Relaxed structures: Hf3Bi on amorphous ZrO2

The learned potential PET-MAD made the oxide and the electrode by melting and quenching. DFT then relaxed the atoms toward forces of 0.1 eV/Å.

A periodic stack of oxide and electrode (Bi12Hf35O84Zr42), relaxed in r2SCAN:
173
Lattice="10.5 0 0 0 10.5 0 0 0 25.255" pbc="T T T"
O 0.008 8.417 0.033
Zr 6.846 8.356 0.065
Zr 8.031 1.796 0.377
Zr 4.207 10.361 0.368
Zr 3.772 3.247 0.55
O 0.34 5.244 0.584
O 7.613 10.274 0.739
O 6.047 6.49 0.877
Zr 9.863 6.792 1.137
O 7.181 3.6 1.161
O 2.323 10.147 1.306
O 1.905 2.627 1.351
O 9.72 2.77 1.438
O 5.186 8.833 1.354
O 2.749 7.366 1.593
O 4.787 1.421 1.683
O 10.339 0.158 1.789
O 4.185 4.696 1.936
O 8.173 8.042 1.978
Zr 4.529 7.055 2.247
O 7.854 1.459 2.566
O 8.771 5.583 2.615
Zr 8.57 9.901 2.561
Zr 1.826 8.778 2.769
Zr 0.918 1.842 2.876
O 0.137 7.613 2.922
Zr 8.32 3.584 2.951
Zr 5.905 1.18 3.418
O 3.702 8.635 3.603
O 6.229 3.184 3.725
O 6.737 9.819 3.723
O 1.3 0.079 3.946
O 10.154 3.016 3.945
Zr 3.821 4.292 3.862
O 2.5 2.709 4.099
O 2.468 5.697 4.078
Zr 8.977 6.907 4.166
O 5.099 6.096 4.253
O 9.172 9.16 4.538
O 4.395 0.814 4.79
O 8.199 4.291 4.953
O 10.317 5.799 5.162
O 1.707 8.441 5.251
O 7.212 1.282 5.354
O 7.41 7.332 5.43
Zr 3.599 9.602 5.376
O 4.585 3.508 5.595
Zr 1.683 6.484 5.671
Zr 7.25 9.495 5.691
Zr 6.68 3.217 5.83
Zr 10.081 3.676 5.917
Zr 0.321 10.123 5.857
O 5.237 8.633 6.058
O 10.181 1.546 6.17
Zr 3.078 2.228 6.176
Zr 5.52 6.556 6.166
O 2.287 0.303 6.421
O 1.67 3.823 6.45
O 3.417 6.176 6.819
O 8.939 9.767 6.968
O 6.162 4.849 7.185
O 8.553 3.297 7.289
Hf 8.709 1.248 7.707
Bi 5.805 0.888 7.971
Hf 2.549 4.789 8.149
Bi 10.436 6.209 8.248
Hf 5.345 3.805 8.77
Hf 9.654 8.94 8.832
Bi 6.599 7.791 9.181
Bi 2.786 1.921 9.345
Hf 8.943 3.925 9.374
Bi 1.921 9.162 9.799
Hf 10.232 1.203 10.175
Hf 4.626 10.192 10.344
Hf 7.089 2.001 10.724
Bi 3.862 5.656 10.766
Hf 1.039 6.406 11.037
Hf 1.285 3.575 11.144
Hf 7.817 9.933 11.09
Hf 8.683 6.859 11.273
Hf 6.635 4.658 11.492
Hf 4.381 2.608 12.033
Hf 10.461 9.171 12.079
Hf 5.791 7.751 12.191
Hf 2.035 0.961 12.428
Hf 9.342 4.173 12.422
Hf 2.981 8.38 12.742
Hf 9.483 1.283 13.121
Hf 5.362 10.488 13.091
Hf 4.549 5.133 13.721
Hf 10.455 6.75 13.834
Hf 6.654 2.83 13.986
Hf 7.511 6.057 13.962
Hf 8.069 9.027 13.978
Hf 1.7 3.958 14.15
Hf 1.001 9.688 14.773
Hf 3.658 1.731 14.887
Hf 5.279 7.913 15.025
Bi 2.551 6.774 15.352
Bi 9.436 4.027 15.452
Bi 5.982 0.062 16.066
Bi 9.208 0.412 16.144
Bi 6.193 5.342 16.454
Hf 1.315 1.958 16.61
Hf 3.485 4.235 16.739
Hf 8.387 7.614 16.898
Hf 3.195 9.365 17.15
Bi 0.605 8.187 17.777
Hf 4.26 1.508 17.937
Zr 0.196 4.953 18.139
O 0.579 2.791 18.277
O 8.874 6.144 18.254
O 4.756 3.51 18.443
O 2.411 4.882 18.385
O 7.829 8.611 18.582
O 3.86 8.413 18.848
Zr 7.631 0.138 19.013
O 7.915 2.364 19.046
O 9.684 0.318 19.312
O 5.681 0.517 19.311
Zr 6.66 3.92 19.288
Zr 2.815 6.726 19.477
O 3.279 1.761 19.803
Zr 9.875 2.336 19.892
O 9.918 4.394 19.96
O 4.557 5.742 20.134
Zr 8.556 7.122 20.111
Zr 4.003 10.142 20.07
Zr 3.575 3.731 20.227
O 7.323 5.407 20.425
Zr 0.614 9.745 20.436
O 1.867 7.925 20.793
O 5.602 3.308 20.916
O 2.155 5.079 20.88
O 6.916 7.878 21.038
O 9.624 8.633 21.129
O 7.588 0.099 21.184
O 0.296 1.193 21.376
O 2.425 10.186 21.482
O 4.571 8.566 21.562
O 8.696 2.565 21.672
Zr 5.747 6.403 21.811
O 9.226 6.373 22.009
O 4.841 0.737 22.075
O 3.362 3.174 22.272
Zr 8.903 4.413 22.394
Zr 6.26 9.492 22.384
Zr 9.041 0.662 22.601
Zr 2.767 8.275 22.626
Zr 2.76 1.249 22.776
O 3.768 6.436 22.77
Zr 5.576 2.59 22.886
O 6.83 4.815 22.878
Zr 2.121 5.17 22.896
O 0.347 4.121 23.031
O 0.219 9.77 23.087
O 1.227 7.02 23.239
Zr 9.729 7.928 23.26
O 6.208 7.455 23.515
O 8.14 9.304 23.455
O 7.142 1.626 23.704
O 2.766 9.785 24.076
O 1.471 1.627 24.204
O 5.595 9.758 24.299
O 4.135 1.636 24.382
O 8.732 3.898 24.402
O 9.62 1.2 24.525
O 5.275 3.887 24.543
O 2.459 4.19 24.648
O 8.463 6.779 24.808
Zr 6.955 5.039 24.981
Zr 0.403 3.428 25.063
Zr 0.757 10.341 25.083

A periodic stack of oxide and electrode (Bi12Hf35O84Zr42), relaxed in r2SCAN:
173
Lattice="10.5 0 0 0 10.5 0 0 0 25.3975" pbc="T T T"
O 1.254 0.604 0.056
Zr 2.339 2.333 0.126
Zr 8.356 2.561 0.137
Zr 4.275 8.388 0.158
O 4.922 10.31 0.233
O 4.295 2.72 0.416
O 9.167 0.706 0.794
O 6.592 1.657 0.878
O 6.977 4.365 0.885
O 5.204 6.648 0.938
O 2.627 7.401 0.947
O 2.004 4.12 1.19
O 7.287 8.863 1.185
O 8.475 6.677 1.31
O 0.535 6.204 1.467
O 10.061 9.027 1.77
Zr 9.471 4.943 1.875
Zr 0.312 0.52 2.01
Zr 5.632 3.379 1.951
Zr 6.114 10.373 2.006
O 8.931 2.895 2.083
O 2.081 1.753 2.272
O 4.625 8.963 2.403
Zr 1.182 7.8 2.542
O 4.17 4.68 2.653
O 1.808 9.746 2.769
Zr 4.651 6.742 2.946
O 5.082 1.414 2.951
Zr 8.168 7.931 3.01
O 6.616 6.67 3.223
Zr 2.291 3.736 3.308
O 0.29 3.97 3.345
O 7.384 9.833 3.574
Zr 3.26 0.369 3.7
O 8.534 5.042 3.713
O 6.467 3.509 3.841
O 2.75 7.279 3.8
O 10.177 1.069 3.896
O 10.098 7.467 3.862
Zr 9.133 3.019 4.194
O 3.305 2.327 4.486
O 2.334 4.806 4.956
O 4.946 6.193 4.996
O 4.854 10.493 5.039
Zr 5.291 2.248 5.095
Zr 7.066 5.341 5.097
O 7.743 7.78 5.188
O 2.258 0.035 5.497
O 7.2 1.439 5.675
Zr 3.066 6.444 5.671
Zr 7.4 9.853 5.689
Zr 0.368 0.695 5.834
O 9.502 9.665 5.786
O 10.412 2.727 5.867
Zr 9.735 7.507 5.944
O 5.987 3.902 6.309
O 8.911 5.683 6.352
O 1.186 7.33 6.399
O 3.511 8.102 7.019
Zr 4.093 10.062 6.959
O 4.709 1.722 7.065
Hf 9.667 4.042 7.257
O 6.119 9.585 7.264
Hf 7.004 2.623 7.506
Bi 2.054 4.667 8.165
Hf 1.91 7.627 8.331
Bi 9.367 1.003 8.482
Bi 9.337 8.018 8.88
Hf 4.242 2.41 9.014
Hf 6.823 9.723 9.238
Bi 2.141 10.335 9.233
Bi 7.775 4.771 9.58
Hf 1.519 2.54 10.042
Bi 4.862 7.399 9.96
Hf 0.025 5.661 10.551
Hf 6.601 2.071 10.708
Hf 9.364 2.529 10.935
Hf 2.896 5.308 11.103
Hf 4.596 10.409 11.064
Hf 10.004 9.387 11.453
Hf 7.803 7.394 11.552
Hf 5.695 4.944 11.792
Hf 2.388 8.266 12.018
Hf 3.907 2.625 12.086
Hf 7.231 10.276 12.55
Bi 1.641 0.832 12.55
Hf 8.544 4.705 12.694
Hf 0.872 3.856 12.879
Hf 5.277 7.89 13.027
Hf 0.163 6.758 13.412
Hf 9.372 1.541 13.717
Hf 6.529 2.619 13.771
Hf 4.223 0.008 14.177
Hf 3.867 4.591 14.171
Hf 8.308 8.218 14.476
Hf 0.589 9.418 14.453
Hf 6.513 5.634 14.681
Hf 2.897 7.497 14.898
Hf 2.134 2.132 15.178
Hf 9.102 3.875 15.444
Bi 1.397 4.916 15.834
Hf 7.451 0.333 16.015
Bi 5.517 8.509 16.121
Bi 10.267 1.166 16.572
Hf 5.978 3.257 16.705
Bi 2.508 9.855 16.893
Bi 8.218 6.341 17.035
Hf 0.439 7.487 16.976
Hf 4.159 5.803 17.145
O 7.568 10.315 18.074
O 7.542 3.028 18.182
O 4.889 2.549 18.282
O 3.068 4.705 18.637
O 1.14 6.787 18.8
Zr 6.408 1.284 18.912
O 5.046 6.399 18.924
O 0.339 2.869 19.343
Zr 4.873 4.236 19.545
O 9.738 5.099 19.602
Zr 5.169 8.303 19.576
Zr 8.846 9.695 19.622
Zr 8.789 3.285 19.708
Zr 1.301 4.882 19.65
Zr 1.284 8.594 19.839
O 0.307 10.442 19.825
O 7.25 8.169 19.877
O 5.125 10.456 19.912
Zr 8.3 6.429 20.174
O 3.248 8.124 20.209
O 8.322 1.229 20.254
O 7.085 4.8 20.337
O 9.828 7.933 20.568
Zr 1.175 1.62 20.73
O 5.863 2.513 20.657
O 3.075 2.776 20.762
O 2.218 5.771 21.264
O 2.579 0.222 21.417
Zr 4.371 1.197 21.432
O 4.703 5.017 21.547
O 0.906 3.645 21.738
O 5.28 8.026 21.671
O 8.587 3.258 21.836
O 8.415 9.674 21.788
O 1.419 8.36 22.05
O 9.129 5.875 22.085
Zr 3.346 7.377 22.205
O 0.204 0.838 22.335
Zr 6.434 3.975 22.294
Zr 2.958 4.179 22.444
Zr 8.629 1.188 22.538
Zr 10.04 7.627 22.712
O 5.553 0.2 22.762
Zr 6.741 8.975 22.84
O 4.676 2.906 22.958
Zr 10.043 4.266 23.194
Zr 1.701 10.221 23.459
O 7.058 2.434 23.728
O 6.838 5.29 23.667
O 3.266 5.934 23.743
O 0.456 6.142 23.841
O 3.173 8.773 23.834
O 3.153 1.194 23.874
O 9.637 2.321 23.968
O 8.265 7.812 23.974
O 1.731 3.791 24.136
O 7.769 10.473 24.093
O 0.061 9.087 24.158
O 5.779 7.915 24.295
Zr 5.332 1.475 24.476
O 9.427 4.407 25.256
Zr 1.838 5.694 25.304
Zr 6.96 6.402 25.29
Zr 8.93 9.322 25.386

A periodic stack of oxide and electrode (Bi12Hf35O84Zr42), relaxed in r2SCAN:
173
Lattice="10.5 0 0 0 10.5 0 0 0 25.483" pbc="T T T"
O 4.461 2.41 0.013
O 2.42 0.469 0.337
Zr 3.763 7.253 0.314
Zr 6.761 5.639 0.432
Zr 8.87 8.975 0.391
Zr 9.699 4.017 0.541
O 8.368 2.302 0.719
O 0.94 2.713 0.695
O 4.78 9.064 0.665
O 1.984 8.212 0.994
O 10.427 10.442 1.134
Zr 6.307 2.208 1.194
O 7.307 7.819 1.196
O 0.604 5.116 1.403
O 5.014 6.082 1.4
O 9.87 7.803 1.641
O 3.049 3.875 1.719
O 7.847 10.227 1.849
O 6.123 4.046 1.876
O 8.258 5.338 1.927
O 5.101 0.863 2.079
Zr 1.888 9.915 2.101
Zr 6.005 9.357 2.329
Zr 1.098 6.777 2.394
Zr 9.282 1.188 2.476
O 9.71 3.24 2.672
O 3.245 6.903 2.743
Zr 1.343 3.336 2.827
O 1.102 1.205 3.113
Zr 4.177 4.96 3.054
Zr 8.393 7.17 3.059
O 7.339 2.017 3.168
O 3.778 9.607 3.205
Zr 7.634 4.058 3.485
O 6.307 7.812 3.614
O 1.832 5.104 3.668
O 1.293 8.777 3.664
O 10.249 6.634 3.85
O 3.68 2.951 4.009
Zr 4.349 1.025 4.226
O 5.802 4.51 4.289
O 6.248 10.37 4.298
O 9.341 0.9 4.455
Zr 3.343 7.966 4.545
O 8.051 5.745 4.574
O 8.611 8.497 4.603
O 0.908 3.154 5.031
O 3.76 5.62 5.114
O 2.738 0.522 5.253
Zr 0.859 1.113 5.303
Zr 7.477 1.292 5.332
O 8.092 3.274 5.402
Zr 10.433 7.993 5.476
O 1.821 7.21 5.598
Zr 6.689 8.591 5.567
O 5.499 1.941 5.696
Zr 1.665 5.063 5.725
O 4.704 8.568 5.799
Zr 4.731 3.877 5.946
O 0.063 9.931 6.232
Zr 8.141 5.079 6.494
O 10.214 5.866 6.52
O 7.635 10.175 6.643
O 7.038 6.973 6.786
O 2.858 3.855 6.866
O 6.295 4.396 7.133
Hf 9.33 9.766 7.878
Hf 10.161 6.761 8.438
Bi 2.728 6.99 8.411
Bi 1.441 1.315 8.572
Bi 8.635 2.563 8.832
Hf 7.133 7.235 8.786
Hf 3.105 4.056 8.902
Hf 6.045 4.24 9.14
Hf 1.274 9.132 9.764
Bi 5.17 1.513 9.918
Hf 8.616 5.215 10.449
Hf 0.693 3.555 10.553
Hf 4.617 6.527 10.56
Hf 9.665 0.693 10.861
Hf 9.277 8.11 10.876
Hf 6.399 8.983 11.136
Hf 1.38 6.377 11.266
Hf 2.162 1.312 11.569
Hf 3.988 3.915 11.727
Bi 3.377 9.021 11.923
Hf 7.544 2.881 12.301
Hf 6.675 6.014 12.734
Hf 0.373 9.416 12.761
Hf 5.012 1.039 12.98
Hf 10.226 4.636 12.959
Hf 8.102 9.975 13.158
Hf 3.851 6.412 13.601
Hf 10.263 1.755 13.856
Hf 9.024 7.228 13.966
Hf 2.465 3.087 14.068
Hf 5.48 8.897 14.185
Hf 5.472 3.762 14.297
Hf 2.313 10.391 14.487
Bi 1.39 7.498 14.88
Hf 7.218 1.395 15.088
Hf 8.327 4.413 15.06
Hf 6.198 6.484 15.778
Hf 9.919 9.674 15.776
Hf 0.65 4.788 15.854
Bi 4.434 1.04 16.038
Bi 3.59 5.007 16.288
Bi 9.493 2.005 16.764
Bi 6.9 9.324 16.828
Hf 1.887 2.144 17.106
Bi 9.032 6.86 17.089
Bi 6.43 3.661 17.191
Hf 2.204 9.34 17.477
O 1.022 4.019 17.811
O 1.72 0.505 18.474
O 1.995 7.75 18.718
O 3.972 9.416 18.827
O 3.124 2.66 18.883
Zr 9.619 4.229 19.038
O 3.876 5.597 19.405
Zr 9.973 0.827 19.521
Zr 2.269 4.382 19.518
Zr 6.237 5.404 19.508
Zr 3.571 0.831 19.617
O 8.6 2.559 19.643
O 8.151 5.43 19.701
O 5.868 7.413 19.658
O 7.994 0.089 19.781
O 0.503 5.593 19.861
Zr 3.727 7.546 19.929
Zr 0.289 7.655 19.903
Zr 6.369 9.409 19.98
O 5.529 0.805 20.235
O 0.501 2.801 20.27
O 10.428 9.68 20.653
Zr 7.153 1.927 20.811
O 6.043 3.816 20.773
O 2.54 0.411 21.153
O 2.116 7.597 21.337
O 4.568 8.819 21.359
O 2.287 4.358 21.514
O 9.712 7.504 21.664
O 4.594 6.158 21.872
O 7.201 8.923 21.881
O 8.615 1.03 22.124
O 9.163 4.198 22.051
Zr 0.518 3.462 22.283
O 7.073 6.024 22.542
Zr 2.62 9.42 22.479
Zr 9.242 9.455 22.474
O 6.49 2.365 22.706
Zr 5.71 7.628 22.722
Zr 5.813 4.331 22.806
Zr 2.721 5.883 22.954
Zr 9.145 6.009 22.956
O 0.69 5.352 23.216
O 0.854 9.977 23.367
O 4.08 10.357 23.428
O 3.95 4.227 23.505
O 1.781 2.396 23.697
O 3.393 7.767 23.706
Zr 7.948 1.818 24.008
O 8.886 8.078 24.031
O 9.834 2.727 24.156
O 9.103 0.107 24.427
O 5.646 6.831 24.59
O 6.689 3.939 24.702
Zr 0.611 1.021 24.786
O 8.806 5.465 24.911
O 6.464 0.83 25.065
O 2.712 5.63 25.063
Zr 4.403 0.372 25.22
Zr 2.844 3.512 25.196
